Relaxed structures from a DFT study of the gas-phase oxidative addition IrCl(CO)3 + Si2H6 → Ir(SiH3)2Cl(CO)3

They can include metastable forms and fragments. Learned potentials proposed many of the starting structures.

A free molecule (3 C, 1 Cl, 6 H, 1 Ir, 3 O and 2 Si atoms, singlet), relaxed in ωB97X-D3(BJ):
16
pbc="F F F"
Ir 0.751 -0.058 -0.059
C 2.284 1.203 0.2
O 3.138 1.928 0.35
C 0.448 0.342 -1.928
O 0.243 0.546 -3.023
C 0.663 -0.679 1.772
O 0.58 -1.066 2.833
Cl 2.172 -1.938 -0.662
Si -0.929 1.556 0.483
H -1.734 1.128 1.658
H -1.867 1.766 -0.653
H -0.342 2.886 0.816
Si -1.059 -1.647 -0.393
H -2.391 -1.027 -0.146
H -0.911 -2.79 0.542
H -1.045 -2.149 -1.789
